Relaxed structures from a DFT study of these cases:
- MoO2Cl2 adsorbed on a full inhibitor layer of 2,2,6,6-tetramethyl-3,5-heptanedione (enol) (bound by Hthd + NH2* → C11H19O2* + NH3; 1.7 per nm²) on amorphous Si3N4 with 4.3 NH2 and 4.3 NH per nm²
- the reaction N-H* + MoO2Cl2 → N-MoO2Cl* + HCl at a full inhibitor layer of 2,2,6,6-tetramethyl-3,5-heptanedione (enol) (bound by Hthd + NH2* → C11H19O2* + NH3; 1.7 per nm²) on amorphous Si3N4 with 4.3 NH2 and 4.3 NH per nm²
- the reaction [C11H19O2]* + MoO2Cl2 → Cl* + [C11H19O2]MoO2Cl at a full inhibitor layer of 2,2,6,6-tetramethyl-3,5-heptanedione (enol) (bound by Hthd + NH2* → C11H19O2* + NH3; 1.7 per nm²) on amorphous Si3N4 with 4.3 NH2 and 4.3 NH per nm²
- MoO2Cl2 adsorbed on a full inhibitor layer of 2,2,6,6-tetramethyl-3,5-heptanedione (enol) (bound by Hthd + NH2* → C11H19O2* + NH3; 1.7 per nm²), less one molecule per cell, on amorphous Si3N4 with 4.3 NH2 and 4.3 NH per nm²
- the reaction N-H* + MoO2Cl2 → N-MoO2Cl* + HCl at a full inhibitor layer of 2,2,6,6-tetramethyl-3,5-heptanedione (enol) (bound by Hthd + NH2* → C11H19O2* + NH3; 1.7 per nm²), less one molecule per cell, on amorphous Si3N4 with 4.3 NH2 and 4.3 NH per nm²
- the reaction [C11H19O2]* + MoO2Cl2 → Cl* + [C11H19O2]MoO2Cl at a full inhibitor layer of 2,2,6,6-tetramethyl-3,5-heptanedione (enol) (bound by Hthd + NH2* → C11H19O2* + NH3; 1.7 per nm²), less one molecule per cell, on amorphous Si3N4 with 4.3 NH2 and 4.3 NH per nm²

They can include metastable forms and reference structures, such as a clean host or a free molecule. Learned potentials proposed many of the starting structures, and made any amorphous part.

A slab (C22Cl2H62MoN44O6Si31), relaxed in r2SCAN+rVV10 with the first 39 atoms held:
168
Lattice="10.7284 0 0 0.5929 10.8538 0 0 0 30" pbc="T T F"
H 2.188 4.547 6
H 5.754 2.33 6.18
H 10.494 4.261 6.169
H 3.997 7.335 6.398
H 6.981 8.052 6.418
H 3.483 2.948 6.589
H 6.258 10.457 6.727
H 5.228 4.859 6.786
Si 1.007 4.577 6.898
H 1.956 8.568 7.009
H 10.335 1.802 7.178
N 3.734 6.919 7.282
Si 5.192 1.868 7.478
N 3.711 2.662 7.536
N 8.811 6.255 7.483
H 2.967 10.382 7.474
N 5.474 0.144 7.553
H 8.732 0.884 7.606
H 11.187 8.916 7.608
N 0.959 6.191 7.706
Si 7.428 7.49 7.714
N 8.138 0.096 7.828
Si 4.791 5.75 7.882
Si 2.231 7.385 7.867
N 10.335 8.554 8.019
N 1.193 3.546 8.275
Si 10.277 6.88 8.401
N 3.258 10.443 8.433
Si 10.619 2.415 8.501
N 6.178 6.616 8.522
Si 6.697 0.455 8.707
N 6.376 2.136 8.839
Si 2.889 3.427 8.774
Si 9.291 9.658 8.783
Si 8.696 4.95 8.914
N 7.897 8.588 8.904
N 9.094 3.269 8.985
N 3.942 4.813 9.137
N 2.371 7.853 9.543
Si 2.251 0.796 9.611
N 0.528 1.131 9.562
Si 3.478 9.258 9.632
Si 7.498 3.03 9.842
N 9.785 5.988 9.782
N 7.268 4.745 9.879
N 3.065 2.265 10.003
N 4.985 8.636 9.977
Si 6.634 8.932 10.021
Si 6.42 6.202 10.221
N 7.102 10.534 10.35
N 9.644 10.492 10.323
Si 3.922 5.091 10.822
N 3.413 10.561 10.803
Si 10.523 0.249 10.905
Si 1.984 7.08 11.123
N 5.004 6.287 11.215
N 6.962 7.64 11.163
N 2.311 5.351 11.298
Si 10.034 5.747 11.428
N 7.799 2.467 11.461
Si 8.424 10.281 11.516
Si 3.654 2.454 11.624
N 4.64 3.792 11.606
Si 4.778 7.959 11.618
N 0.959 9.664 11.621
N 10.528 4.11 11.733
N 0.393 7.036 11.79
N 3.082 8.026 12.126
N 4.739 1.269 12.231
N 10.489 1.358 12.272
Si 9.45 2.791 12.26
Si 4.361 10.717 12.253
Si 1.42 4.252 12.363
N 8.656 5.943 12.428
N 8.964 8.807 12.383
Si 6.465 1.742 12.527
H 5.111 4.002 12.483
Si 10.652 8.554 12.479
N 2.216 2.711 12.593
Si 7.94 7.454 12.565
N 5.229 9.296 12.657
Si 2.156 9.364 12.839
N 7.26 0.265 12.878
H 6.164 9.508 12.985
Si 1.275 1.39 13.217
H 8.58 5.278 13.194
N 2.929 10.85 13.3
H 4.764 6.221 13.523
H 7.78 0.182 13.75
N 6.277 2.835 13.829
N 9.117 3.263 13.892
N 0.908 8.825 13.89
N 1.217 4.835 13.974
O 7.005 7.434 13.965
H 0.791 5.75 14.079
H 7.103 3.32 14.166
H 9.939 3.751 14.247
H 8.979 2.456 14.5
C 4.545 5.904 14.537
H 5.638 2.57 14.565
H 2.024 4.756 14.574
H 4.706 4.825 14.589
H 3.492 6.123 14.721
H 0.943 8.171 14.655
O 0.871 1.725 14.794
H 4.908 8.629 14.821
O 9.83 7.01 14.864
H 3.188 2.725 14.977
C 6.85 6.72 15.088
O 9.036 0.691 15.165
H 3.483 0.181 15.372
C 5.403 6.635 15.569
C 7.847 6.182 15.841
C 9.265 6.437 15.794
C 4.875 8.066 15.752
H 7.534 10.231 15.831
C 1.045 1.345 16.05
C 3.104 2.803 16.063
H 1.286 6.343 16.127
H 3.836 8.014 16.088
H 10.791 4.132 16.196
H 8.734 9.012 16.236
C 9.415 0.515 16.324
H 2.558 3.719 16.304
C 3.3 0.339 16.433
H 4.107 2.896 16.486
H 5.454 8.601 16.509
C 2.423 1.58 16.678
H 7.514 5.637 16.706
C 8.111 9.806 16.653
C 10.754 0.807 16.78
H 7.068 1.661 16.772
H 5.588 4.866 16.846
H 3.403 10.299 16.823
C 5.25 5.903 16.905
H 4.254 0.468 16.951
H 9.215 3.988 16.984
C 10.191 4.475 17.041
C 10.064 6.005 17.043
C 0.723 6.642 17.011
H 0.657 7.734 17.011
H 4.188 5.884 17.161
C 8.373 0.02 17.342
H 7.42 9.364 17.374
C 7.496 1.236 17.684
H 5.784 6.406 17.713
H 0.244 0.593 17.812
H 1.288 6.33 17.893
H 10.675 4.15 17.965
C 2.329 1.802 18.194
H 8.075 2.012 18.192
H 6.68 0.932 18.345
C 9.346 6.452 18.328
H 9.063 7.504 18.288
H 1.638 2.611 18.438
H 10.299 9.523 18.422
H 8.444 5.872 18.524
H 3.319 2.063 18.571
C 9.567 10.307 18.629
H 2.013 0.902 18.725
Cl 3.101 8.461 19.144
H 9.46 0.225 19.23
H 10.016 6.312 19.18
H 8.773 9.869 19.239
O 6.32 8.208 19.422
O 5.347 10.712 19.727
Mo 5.05 9.096 20.07
Cl 4.993 8.798 22.301

A slab (C22Cl2H62MoN44O6Si31), relaxed in r2SCAN+rVV10 with the first 39 atoms held:
168
Lattice="10.7284 0 0 0.5929 10.8538 0 0 0 30" pbc="T T F"
H 2.188 4.547 6
H 5.754 2.33 6.18
H 10.494 4.261 6.169
H 3.997 7.335 6.398
H 6.981 8.052 6.418
H 3.483 2.948 6.589
H 6.258 10.457 6.727
H 5.228 4.859 6.786
Si 1.007 4.577 6.898
H 1.956 8.568 7.009
H 10.335 1.802 7.178
N 3.734 6.919 7.282
Si 5.192 1.868 7.478
N 3.711 2.662 7.536
N 8.811 6.255 7.483
H 2.967 10.382 7.474
N 5.474 0.144 7.553
H 8.732 0.884 7.606
H 11.187 8.916 7.608
N 0.959 6.191 7.706
Si 7.428 7.49 7.714
N 8.138 0.096 7.828
Si 4.791 5.75 7.882
Si 2.231 7.385 7.867
N 10.335 8.554 8.019
N 1.193 3.546 8.275
Si 10.277 6.88 8.401
N 3.258 10.443 8.433
Si 10.619 2.415 8.501
N 6.178 6.616 8.522
Si 6.697 0.455 8.707
N 6.376 2.136 8.839
Si 2.889 3.427 8.774
Si 9.291 9.658 8.783
Si 8.696 4.95 8.914
N 7.897 8.588 8.904
N 9.094 3.269 8.985
N 3.942 4.813 9.137
N 2.371 7.853 9.543
Si 2.251 0.795 9.612
N 0.528 1.13 9.561
Si 3.478 9.257 9.633
Si 7.499 3.03 9.842
N 9.786 5.987 9.782
N 7.268 4.744 9.878
N 3.063 2.266 10.003
N 4.986 8.636 9.978
Si 6.635 8.932 10.021
Si 6.421 6.202 10.221
N 7.101 10.535 10.349
N 9.643 10.492 10.323
Si 3.922 5.091 10.822
N 3.412 10.561 10.805
Si 10.523 0.248 10.903
Si 1.984 7.08 11.124
N 5.004 6.287 11.214
N 6.964 7.639 11.164
N 2.311 5.35 11.299
Si 10.034 5.748 11.429
N 7.8 2.468 11.461
Si 8.423 10.28 11.515
Si 3.653 2.454 11.624
N 4.64 3.792 11.605
Si 4.779 7.959 11.619
N 0.961 9.664 11.618
N 10.527 4.111 11.737
N 0.393 7.038 11.79
N 3.084 8.025 12.125
N 4.74 1.27 12.231
N 10.489 1.359 12.27
Si 9.45 2.791 12.261
Si 4.364 10.717 12.255
Si 1.42 4.252 12.366
N 8.655 5.942 12.429
N 8.965 8.808 12.385
Si 6.466 1.743 12.527
H 5.112 4.003 12.48
Si 10.653 8.556 12.481
N 2.215 2.71 12.592
Si 7.941 7.454 12.567
N 5.23 9.295 12.659
Si 2.159 9.366 12.837
N 7.26 0.266 12.876
H 6.164 9.506 12.992
Si 1.273 1.388 13.215
H 8.588 5.283 13.2
N 2.933 10.852 13.303
H 4.788 6.205 13.512
H 7.778 0.177 13.749
N 6.28 2.837 13.827
N 9.117 3.258 13.897
N 0.913 8.83 13.888
N 1.221 4.836 13.978
O 6.999 7.425 13.963
H 0.796 5.751 14.085
H 7.104 3.329 14.16
H 9.942 3.738 14.259
H 8.967 2.45 14.499
C 4.552 5.889 14.522
H 5.632 2.589 14.559
H 2.035 4.763 14.57
H 4.697 4.808 14.573
H 3.501 6.124 14.694
H 0.945 8.183 14.659
O 0.855 1.713 14.793
O 9.822 7.048 14.848
H 4.874 8.593 14.836
H 3.255 2.536 14.925
O 9.032 0.651 15.147
C 6.854 6.715 15.09
H 3.931 10.825 15.485
C 5.408 6.606 15.566
C 9.274 6.493 15.799
C 4.874 8.033 15.77
C 7.86 6.214 15.857
H 7.466 10.322 15.853
C 1.022 1.332 16.048
C 3.156 2.683 16.001
H 1.308 6.45 16.127
H 3.85 7.976 16.147
H 2.651 3.637 16.173
H 10.848 4.232 16.235
C 9.384 0.536 16.321
H 4.154 2.755 16.441
H 8.59 9.073 16.373
C 3.206 0.235 16.533
H 5.476 8.572 16.505
C 2.402 1.54 16.682
H 7.093 1.809 16.652
H 7.537 5.675 16.73
C 8.004 9.929 16.716
C 10.722 0.818 16.783
H 5.616 4.817 16.808
C 5.259 5.848 16.887
H 0.646 7.866 16.948
H 4.19 0.365 16.995
H 9.282 4.076 17.042
C 0.736 6.778 16.996
H 3.287 10.263 17.032
C 10.25 4.583 17.079
H 4.196 5.809 17.139
C 10.091 6.11 17.052
C 8.306 0.145 17.35
H 7.276 9.575 17.451
C 7.48 1.419 17.597
H 5.78 6.344 17.708
H 0.207 0.615 17.819
H 1.309 6.524 17.891
H 10.748 4.288 18.007
H 8.083 2.195 18.075
C 2.294 1.875 18.176
H 6.635 1.194 18.254
H 1.619 2.714 18.349
C 9.369 6.564 18.332
H 9.067 7.61 18.277
H 3.284 2.15 18.545
H 8.477 5.973 18.54
H 10.15 9.659 18.537
C 9.455 10.49 18.68
H 1.953 1.025 18.77
O 3.744 8.381 19.034
H 9.378 0.423 19.236
H 10.045 6.449 19.184
H 8.634 10.132 19.307
O 6.374 7.914 19.49
Mo 5.007 8.676 20.099
Cl 4.805 0.035 20.251
Cl 4.503 7.827 22.123

A slab (C22Cl2H62MoN44O6Si31), relaxed in r2SCAN+rVV10 with the first 39 atoms held:
168
Lattice="10.7284 0 0 0.5929 10.8538 0 0 0 30" pbc="T T F"
H 2.188 4.547 6
H 5.754 2.33 6.18
H 10.494 4.261 6.169
H 3.997 7.335 6.398
H 6.981 8.052 6.417
H 3.483 2.948 6.589
H 6.258 10.457 6.727
H 5.228 4.859 6.786
Si 1.007 4.577 6.898
H 1.956 8.568 7.009
H 10.335 1.802 7.178
N 3.734 6.919 7.282
Si 5.192 1.868 7.478
N 3.711 2.662 7.536
N 8.811 6.255 7.483
H 2.967 10.382 7.474
N 5.474 0.144 7.553
H 8.732 0.884 7.606
H 11.187 8.916 7.608
N 0.959 6.191 7.706
Si 7.428 7.49 7.714
N 8.138 0.096 7.828
Si 4.791 5.75 7.882
Si 2.231 7.385 7.867
N 10.335 8.554 8.019
N 1.193 3.546 8.275
Si 10.277 6.88 8.401
N 3.258 10.443 8.433
Si 10.619 2.415 8.501
N 6.178 6.616 8.522
Si 6.697 0.455 8.707
N 6.376 2.136 8.839
Si 2.889 3.427 8.774
Si 9.291 9.658 8.783
Si 8.696 4.95 8.914
N 7.897 8.588 8.904
N 9.094 3.269 8.985
N 3.942 4.813 9.137
N 2.371 7.853 9.543
Si 2.252 0.795 9.611
N 0.529 1.131 9.562
Si 3.48 9.258 9.632
Si 7.499 3.03 9.843
N 9.785 5.988 9.783
N 7.27 4.744 9.883
N 3.067 2.265 10.002
N 4.985 8.635 9.979
Si 6.634 8.931 10.021
Si 6.42 6.202 10.22
N 7.102 10.534 10.349
N 9.643 10.495 10.322
Si 3.922 5.092 10.822
N 3.412 10.561 10.804
Si 10.524 0.248 10.903
Si 1.982 7.079 11.12
N 5.006 6.286 11.22
N 6.968 7.636 11.161
N 2.309 5.349 11.293
Si 10.033 5.746 11.43
N 7.797 2.465 11.462
Si 8.424 10.282 11.515
Si 3.655 2.454 11.622
N 4.642 3.792 11.606
Si 4.773 7.959 11.616
N 0.96 9.662 11.616
N 10.522 4.107 11.735
N 0.393 7.034 11.792
N 3.08 8.023 12.126
N 4.74 1.268 12.232
N 10.489 1.356 12.271
Si 9.446 2.785 12.261
Si 4.362 10.715 12.252
Si 1.418 4.251 12.358
N 8.66 5.946 12.438
N 8.966 8.809 12.382
Si 6.464 1.739 12.531
H 5.114 4.007 12.479
Si 10.653 8.555 12.478
N 2.216 2.71 12.587
Si 7.942 7.457 12.563
N 5.227 9.293 12.661
Si 2.155 9.365 12.836
N 7.263 0.265 12.88
H 6.163 9.505 12.984
Si 1.275 1.389 13.215
H 8.584 5.282 13.204
N 2.93 10.849 13.299
H 4.664 6.308 13.574
H 7.777 0.165 13.753
N 6.273 2.826 13.838
N 9.114 3.247 13.898
N 0.909 8.829 13.887
N 1.223 4.84 13.968
O 7.011 7.445 13.969
H 0.826 5.769 14.067
H 7.091 3.318 14.181
H 9.938 3.726 14.259
H 8.963 2.44 14.501
H 5.618 2.571 14.564
H 2.032 4.743 14.561
H 4.779 4.855 14.564
C 4.547 5.922 14.581
H 0.939 8.184 14.66
O 0.882 1.732 14.792
H 4.917 8.646 14.837
H 3.501 6.06 14.858
O 9.85 7.03 14.878
H 3.155 2.821 14.981
C 6.865 6.736 15.094
O 9.067 0.619 15.184
H 3.517 0.263 15.324
C 5.424 6.658 15.592
C 7.865 6.194 15.842
C 9.285 6.443 15.797
C 4.901 8.091 15.774
H 7.511 10.349 15.939
C 1.076 1.339 16.043
C 3.074 2.88 16.068
H 1.302 6.327 16.117
H 3.869 8.046 16.13
H 10.8 4.118 16.166
C 9.459 0.476 16.342
H 2.492 3.767 16.329
C 3.376 0.422 16.391
H 8.574 9.026 16.405
H 4.075 3.007 16.488
H 5.496 8.633 16.514
C 2.449 1.619 16.667
H 7.532 5.641 16.702
C 0.08 0.765 16.776
C 8.049 9.908 16.779
H 3.546 10.362 16.81
H 4.345 0.605 16.864
H 7.213 1.784 16.882
H 9.211 3.98 16.927
H 5.616 4.895 16.878
C 5.286 5.935 16.934
C 10.193 4.452 17.008
C 10.085 5.983 17.038
C 0.75 6.605 17.015
H 0.698 7.697 17.049
H 4.229 5.928 17.213
C 8.425 0.057 17.407
H 7.32 9.589 17.528
H 5.84 6.437 17.729
H 0.315 0.553 17.805
C 7.663 1.341 17.775
H 10.658 4.102 17.934
H 1.318 6.261 17.883
C 2.358 1.812 18.186
H 8.331 2.078 18.229
C 9.377 6.412 18.333
H 9.127 7.474 18.322
H 1.64 2.59 18.449
H 10.311 9.484 18.438
H 6.869 1.112 18.489
H 8.46 5.85 18.509
H 3.34 2.104 18.564
H 2.077 0.893 18.702
C 9.636 10.311 18.671
H 10.041 6.229 19.182
Cl 3.039 8.563 19.166
H 9.598 0.198 19.25
H 8.844 9.924 19.317
O 5.421 10.732 19.477
Cl 6.557 7.809 20.193
Mo 4.887 9.318 20.209
O 4.506 9.705 21.794

A slab (C22H62N44O4Si31), relaxed in r2SCAN+rVV10 with the first 39 atoms held:
163
Lattice="10.7284 0 0 0.5929 10.8538 0 0 0 27.5" pbc="T T F"
H 2.188 4.547 6
H 5.754 2.33 6.18
H 10.494 4.261 6.169
H 3.997 7.335 6.398
H 6.981 8.052 6.417
H 3.483 2.948 6.589
H 6.258 10.457 6.727
H 5.228 4.859 6.786
Si 1.007 4.577 6.898
H 1.956 8.568 7.009
H 10.335 1.802 7.178
N 3.734 6.919 7.282
Si 5.192 1.868 7.478
N 3.711 2.662 7.536
N 8.811 6.255 7.483
H 2.967 10.382 7.474
N 5.474 0.144 7.553
H 8.732 0.884 7.605
H 11.187 8.916 7.608
N 0.959 6.191 7.706
Si 7.428 7.49 7.714
N 8.138 0.096 7.828
Si 4.791 5.75 7.882
Si 2.231 7.385 7.867
N 10.335 8.554 8.019
N 1.193 3.546 8.275
Si 10.277 6.88 8.401
N 3.258 10.443 8.433
Si 10.619 2.415 8.501
N 6.178 6.616 8.522
Si 6.697 0.455 8.707
N 6.376 2.136 8.839
Si 2.889 3.427 8.774
Si 9.291 9.658 8.783
Si 8.696 4.95 8.914
N 7.897 8.588 8.904
N 9.094 3.269 8.985
N 3.942 4.813 9.137
N 2.371 7.853 9.543
Si 2.25 0.795 9.613
N 0.526 1.129 9.561
Si 3.479 9.26 9.634
Si 7.5 3.03 9.84
N 9.787 5.987 9.781
N 7.27 4.744 9.882
N 3.064 2.264 10.001
N 4.983 8.639 9.983
Si 6.632 8.931 10.02
Si 6.421 6.202 10.217
N 7.101 10.533 10.35
N 9.643 10.487 10.324
Si 3.923 5.09 10.822
N 3.405 10.563 10.809
Si 10.522 0.245 10.903
Si 1.983 7.079 11.123
N 5.004 6.288 11.214
N 6.968 7.636 11.16
N 2.312 5.35 11.299
Si 10.036 5.745 11.427
N 7.803 2.461 11.455
Si 8.423 10.277 11.516
Si 3.653 2.452 11.622
N 4.64 3.789 11.602
Si 4.773 7.959 11.619
N 0.957 9.662 11.626
N 10.528 4.108 11.73
N 0.393 7.035 11.791
N 3.08 8.024 12.129
N 4.737 1.267 12.233
N 10.487 1.356 12.267
Si 9.448 2.789 12.255
Si 4.358 10.714 12.259
Si 1.42 4.249 12.361
N 8.661 5.941 12.431
N 8.963 8.805 12.39
Si 6.464 1.739 12.522
H 5.123 3.995 12.473
Si 10.651 8.552 12.483
N 2.213 2.706 12.587
Si 7.94 7.449 12.562
N 5.225 9.291 12.667
Si 2.154 9.363 12.844
N 7.257 0.262 12.877
H 6.164 9.509 12.981
Si 1.27 1.389 13.211
H 8.588 5.276 13.197
N 2.93 10.848 13.316
H 4.812 6.16 13.49
H 7.771 0.178 13.752
N 6.289 2.845 13.813
N 9.118 3.265 13.887
N 0.907 8.824 13.895
N 1.221 4.827 13.977
O 7.01 7.415 13.968
H 7.119 3.334 14.135
H 0.796 5.742 14.091
H 9.945 3.744 14.243
H 8.968 2.461 14.496
C 4.554 5.858 14.5
H 5.651 2.601 14.555
H 2.037 4.754 14.565
H 4.671 4.775 14.56
H 3.506 6.121 14.653
H 0.939 8.177 14.666
O 0.831 1.717 14.787
H 3.543 1.809 14.808
H 4.895 8.558 14.833
O 9.847 7.002 14.887
C 6.86 6.673 15.072
O 8.962 0.723 15.203
C 5.413 6.563 15.549
H 2.934 3.261 15.612
C 3.347 2.266 15.777
C 7.86 6.134 15.821
C 9.276 6.405 15.797
C 4.885 7.989 15.762
H 3.658 10.381 15.782
H 7.576 10.106 15.862
C 1.023 1.271 16.017
H 3.854 7.932 16.124
H 10.821 4.088 16.219
H 1.293 6.296 16.159
C 9.375 0.509 16.343
H 4.298 2.378 16.307
H 8.784 8.94 16.384
H 5.479 8.52 16.509
C 2.42 1.41 16.637
H 6.988 1.581 16.728
H 7.526 5.561 16.668
C 8.13 9.744 16.729
C 3.023 0.003 16.761
C 10.736 0.739 16.758
H 5.619 4.77 16.79
H 9.199 3.949 16.904
C 5.259 5.8 16.867
C 10.175 4.424 17.032
C 0.724 6.587 17.042
H 4.194 5.755 17.111
C 10.062 5.956 17.05
H 0.663 7.679 17.056
H 4.04 0.073 17.159
C 8.345 0.017 17.38
H 3.024 10.228 17.43
H 7.42 9.331 17.45
C 7.417 1.211 17.662
H 5.771 6.295 17.695
H 0.265 0.464 17.767
H 1.28 6.263 17.926
C 2.343 2.061 18.027
H 1.939 3.073 17.963
H 10.594 4.076 17.979
H 7.959 2.028 18.146
H 6.604 0.903 18.325
C 9.335 6.389 18.335
H 9.088 7.452 18.319
H 3.352 2.123 18.443
H 8.414 5.829 18.499
H 10.266 9.576 18.529
H 1.731 1.49 18.726
C 9.546 10.381 18.693
H 9.453 0.331 19.237
H 9.987 6.205 19.192
H 8.755 9.993 19.34

A slab (C22ClH61MoN44O6Si31), relaxed in r2SCAN+rVV10 with the first 39 atoms held:
166
Lattice="10.7284 0 0 0.5929 10.8538 0 0 0 30" pbc="T T F"
H 2.188 4.547 6
H 5.754 2.33 6.18
H 10.494 4.261 6.169
H 3.997 7.335 6.398
H 6.981 8.052 6.417
H 3.483 2.948 6.589
H 6.258 10.457 6.727
H 5.228 4.859 6.786
Si 1.007 4.577 6.898
H 1.956 8.568 7.009
H 10.335 1.802 7.178
N 3.734 6.919 7.282
Si 5.192 1.868 7.478
N 3.711 2.662 7.536
N 8.811 6.255 7.483
H 2.967 10.382 7.474
N 5.474 0.144 7.553
H 8.732 0.884 7.606
H 11.187 8.916 7.608
N 0.959 6.191 7.706
Si 7.428 7.49 7.714
N 8.138 0.096 7.828
Si 4.791 5.75 7.882
Si 2.231 7.385 7.867
N 10.335 8.554 8.019
N 1.193 3.546 8.275
Si 10.277 6.88 8.401
N 3.258 10.443 8.433
Si 10.619 2.415 8.501
N 6.178 6.616 8.522
Si 6.697 0.455 8.707
N 6.376 2.136 8.839
Si 2.889 3.427 8.774
Si 9.291 9.658 8.783
Si 8.696 4.95 8.914
N 7.897 8.588 8.904
N 9.094 3.269 8.985
N 3.942 4.813 9.137
N 2.371 7.853 9.543
Si 2.272 0.803 9.612
N 0.552 1.158 9.568
Si 3.481 9.257 9.631
Si 7.487 3.033 9.843
N 9.789 5.975 9.782
N 7.273 4.746 9.889
N 3.084 2.276 10.013
N 4.983 8.625 9.958
Si 6.627 8.938 10.019
Si 6.419 6.203 10.225
N 7.109 10.539 10.34
N 9.656 10.555 10.285
Si 3.922 5.074 10.83
N 3.427 10.568 10.799
Si 10.536 0.273 10.888
Si 1.997 7.051 11.108
N 5.003 6.272 11.225
N 6.949 7.648 11.169
N 2.303 5.316 11.302
Si 10.023 5.766 11.433
N 7.77 2.471 11.474
Si 8.451 10.31 11.474
Si 3.653 2.449 11.648
Si 4.775 7.946 11.599
N 0.982 9.685 11.573
N 4.645 3.79 11.652
N 10.476 4.123 11.819
N 0.41 7.031 11.758
N 3.081 8.008 12.103
N 4.741 1.264 12.249
Si 9.399 2.772 12.237
N 10.465 1.364 12.279
N 9.022 8.843 12.264
Si 4.359 10.714 12.252
Si 1.406 4.24 12.404
N 8.655 6.016 12.438
Si 10.681 8.563 12.402
H 5.08 4.076 12.523
Si 7.966 7.549 12.549
Si 6.466 1.709 12.594
N 2.198 2.687 12.6
N 5.214 9.291 12.612
Si 2.164 9.353 12.8
N 7.311 0.253 12.864
H 6.125 9.444 13.014
Si 1.254 1.375 13.243
H 8.811 5.609 13.349
N 2.913 10.836 13.294
H 7.708 0.044 13.771
N 0.908 8.801 13.837
N 6.342 2.592 14.043
N 9.01 3.053 13.961
N 1.241 4.773 14.022
O 7.172 7.846 13.975
H 4.795 7.228 14.08
H 0.669 5.582 14.249
H 5.397 2.521 14.415
H 9.821 3.545 14.352
H 9.033 2.144 14.464
O 7.01 5.34 14.468
H 0.983 8.038 14.492
H 2.055 4.745 14.619
O 0.673 1.618 14.798
O 9.923 6.861 14.811
H 6.08 10.081 14.874
H 3.359 0.974 14.967
H 3.267 2.74 15.023
Mo 7.349 3.888 15.232
C 4.683 7.239 15.157
C 7.116 7.82 15.308
H 3.682 7.616 15.385
H 4.417 9.798 15.366
H 4.755 6.211 15.52
C 3.377 1.835 15.626
C 5.456 9.634 15.646
O 8.555 1.12 15.886
C 9.501 7.189 15.927
C 5.727 8.124 15.858
C 0.885 1.597 16.111
H 4.345 1.868 16.121
H 1.462 6.439 16.069
O 8.727 4.15 16.227
C 8.153 7.623 16.164
H 0.975 8.809 16.401
H 5.662 10.178 16.566
C 2.298 1.748 16.693
H 0.436 5.171 16.764
C 9.2 1.213 16.942
H 2.298 3.913 16.924
Cl 5.716 3.877 16.877
C 0.842 6.17 16.926
C 10.611 1.454 17.027
C 10.447 7.175 17.142
H 3.032 10.448 17.057
H 7.883 7.724 17.199
C 11.03 8.595 17.232
H 10.243 9.348 17.199
H 6.486 1.252 17.372
C 5.587 7.834 17.358
C 2.373 3.024 17.549
C 2.592 0.531 17.594
H 5.82 6.793 17.591
H 4.548 8.02 17.643
H 7.664 10.464 17.619
H 1.49 6.15 17.805
H 3.632 0.574 17.924
H 0.241 1.513 18.042
H 6.209 8.489 17.972
C 7.037 0.61 18.057
H 3.338 3.053 18.059
H 0.856 8.712 18.168
C 8.453 1.122 18.301
H 1.583 3.07 18.299
H 7.952 3.259 18.258
H 9.17 5.886 18.349
C 9.727 6.821 18.45
H 1.958 0.52 18.481
H 9.041 7.602 18.78
C 8.425 2.535 18.916
H 6.492 0.561 19.003
H 9.659 10.004 19.033
H 9.434 2.891 19.135
H 10.47 6.693 19.24
C 9.122 0.195 19.328
H 10.169 0.441 19.513
H 7.864 2.5 19.854
H 8.592 0.3 20.278
